Relaxed structures: In0.4375Ga0.5625P/GaAs0.875Sb0.125 on AlAs(110)

Each layer is strained to the substrate's lattice, and an alloy is one quasirandom cell.

Bulk In0.4375Ga0.5625P, strained in its (110) plane (9 Ga, 7 In and 16 P atoms), relaxed in r2SCAN+rVV10:
32
Lattice="8.0115 0 0 0 11.33 0 0 0 7.9369" pbc="T T T"
P 2.101 4.227 0.884
P 6.007 9.795 0.886
In 4.043 0.045 0.954
In 7.971 0.044 0.958
P 5.922 4.118 0.994
Ga 4.048 5.59 0.953
In 7.982 5.607 0.955
P 2.003 9.915 0.998
Ga 5.991 2.846 3.03
In 2.017 2.853 3.024
P 4.008 6.878 2.981
In 2.027 8.467 3.043
In 5.987 8.461 3.035
P 4.114 1.423 3.079
P 7.901 1.448 3.068
P 0.003 6.969 3.085
Ga 4.037 0.062 4.997
Ga 7.972 0.071 4.999
P 6.007 4.249 4.964
Ga 4.038 5.609 4.989
Ga 7.974 5.618 4.996
P 2.01 10.127 4.966
P 1.999 4.358 5.065
P 5.992 10.007 5.069
P 4.005 1.535 6.838
P 7.907 7.085 6.833
P 8.01 1.558 6.856
Ga 2.019 2.87 6.89
Ga 5.992 2.857 6.898
P 4.116 6.994 6.926
In 2.025 8.47 6.887
Ga 5.992 8.466 6.888

Bulk GaAs0.875Sb0.125, strained in its (110) plane (14 As, 16 Ga and 2 Sb atoms), relaxed in r2SCAN+rVV10:
32
Lattice="8.0115 0 0 0 11.33 0 0 0 8.1124" pbc="T T T"
Ga 0.006 0.004 1.022
As 1.988 4.271 1.029
As 6.026 4.267 1.028
Ga 3.993 5.647 1.014
Ga 0.014 5.671 1.03
As 1.988 9.883 1.031
As 6.027 9.881 1.034
Ga 4.005 11.255 1.099
As 0.016 1.437 3.029
As 3.99 1.438 3.018
Ga 6.014 2.84 3.042
Ga 1.999 2.861 3.024
As 3.989 7.049 3.027
As 0.015 7.051 3.027
Ga 6.021 8.402 2.959
Ga 1.987 8.478 3.039
Ga 3.908 0.007 4.973
Ga 0.084 0.085 5.07
As 1.988 4.271 5.053
As 6.025 4.27 5.055
Ga 0 5.692 5.055
Ga 4.007 5.669 5.072
As 1.979 9.883 5.055
Sb 6.02 9.887 5.058
As 0.021 1.439 7.117
Sb 3.994 1.432 7.111
Ga 1.921 2.94 7.111
Ga 6.099 2.914 7.096
As 0.014 7.052 7.115
As 3.99 7.051 7.115
Ga 2.002 8.499 7.104
Ga 6.007 8.426 7.188

A superlattice of the two layers (28 As, 50 Ga, 14 In, 32 P and 4 Sb atoms), relaxed in r2SCAN:
128
Lattice="8.0115 0 0 0 11.33 0 0 0 32.0985" pbc="T T T"
P 1.981 9.77 0.917
P 5.932 4.149 1.046
P 2.076 4.231 0.96
Ga 4.014 5.563 1.04
In 7.994 5.625 1.038
P 6.039 9.726 0.976
In 7.996 11.31 0.979
In 4.028 11.212 1.094
Ga 5.997 2.794 3.043
In 2.018 8.413 3.045
P 4.113 1.363 3.141
P 7.904 1.383 3.095
In 2.014 2.787 3.054
P 4.007 6.844 3.056
In 5.994 8.409 3.123
P 0.001 6.93 3.186
Ga 7.975 0.023 5.044
P 6.007 4.182 5.001
Ga 4.039 5.551 5.043
P 2.013 10.08 4.974
Ga 4.037 0.022 5.07
P 2.005 4.289 5.107
Ga 7.979 5.546 5.067
P 5.992 9.966 5.136
P 0.002 1.5 6.909
P 4.006 1.479 6.917
Ga 2.02 2.814 6.943
Ga 5.995 2.8 6.942
P 7.911 7.026 6.897
In 2.027 8.419 6.905
Ga 5.997 8.413 6.942
P 4.117 6.942 6.973
P 2.102 4.175 8.87
Ga 4.049 5.535 8.932
P 6.011 9.739 8.877
P 5.926 4.068 8.97
In 7.986 5.559 8.965
P 2.004 9.851 8.97
In 4.043 11.316 8.967
In 7.977 11.319 8.955
In 2.021 2.807 11.011
Ga 5.995 2.798 11.004
P 4.009 6.813 10.958
In 2.031 8.406 11.023
In 5.99 8.395 11.012
P 4.117 1.375 11.088
P 7.906 1.404 11.065
P 0.007 6.906 11.106
P 6.01 4.183 12.946
P 2.009 10.08 12.936
Ga 4.041 0.01 13.007
Ga 7.978 0.016 12.991
Ga 4.039 5.555 12.971
Ga 7.978 5.558 13.026
P 6.004 9.96 13.022
P 2.002 4.286 13.073
P 4.106 7.027 14.844
P 4.008 1.445 14.891
P 8.009 1.436 14.903
Ga 2.002 2.778 14.891
Ga 6.008 2.778 14.867
P 7.907 7.026 14.883
In 1.999 8.463 14.885
Ga 6.008 8.464 14.857
Ga 4.018 0.087 16.829
As 2.002 4.279 16.829
Ga 4.016 5.684 16.802
Ga 7.995 5.668 16.813
As 6.004 9.949 16.817
Ga 7.998 0.079 16.857
As 6.003 4.24 16.859
As 2.006 10.029 16.968
Ga 6.013 8.459 18.747
As 3.991 1.508 18.823
As 0.016 7.092 18.802
As 3.987 7.091 18.827
As 0.011 1.505 18.871
Ga 1.999 2.935 18.865
Ga 6.009 2.898 18.914
Ga 1.993 8.539 18.897
Ga 3.902 0.043 20.754
Ga 0.079 0.136 20.897
As 1.984 4.34 20.887
As 6.027 4.344 20.901
Ga 4.005 5.734 20.894
Ga -0.001 5.766 20.861
As 1.971 9.926 20.913
Sb 6.019 9.927 20.865
As 0.02 1.498 22.938
Sb 3.996 1.48 22.894
Ga 1.926 2.994 22.934
Ga 6.096 2.971 22.931
As 0.012 7.111 22.928
As 3.99 7.105 22.947
Ga 2.003 8.55 22.955
Ga 6.005 8.482 23.011
Ga 0.004 0.059 24.947
Ga 0.009 5.719 24.945
As 1.988 4.322 24.966
As 6.022 4.314 24.982
Ga 3.994 5.702 24.963
As 1.988 9.942 24.978
As 6.025 9.939 24.969
Ga 4.005 11.314 25.003
As 3.989 1.487 26.927
As 0.014 7.109 26.934
Ga 6.024 8.47 26.906
As 0.015 1.479 26.958
Ga 1.996 2.907 26.959
Ga 6.013 2.884 27
As 3.993 7.114 26.974
Ga 1.986 8.535 26.983
Ga 3.902 0.046 28.869
Ga 8.01 5.74 28.946
Ga 0.082 0.138 29.005
As 1.991 4.334 28.974
As 6.023 4.328 29.008
Ga 4.009 5.72 29.009
As 1.98 9.923 29.007
Sb 6.013 9.932 29.032
Sb 3.986 1.497 30.981
As 0.023 1.571 30.995
As 0.016 7.103 30.98
Ga 2.027 8.502 31.041
Ga 1.947 3.035 31.051
Ga 6.068 2.988 31.072
As 3.996 7.014 31.112
Ga 5.99 8.42 31.143
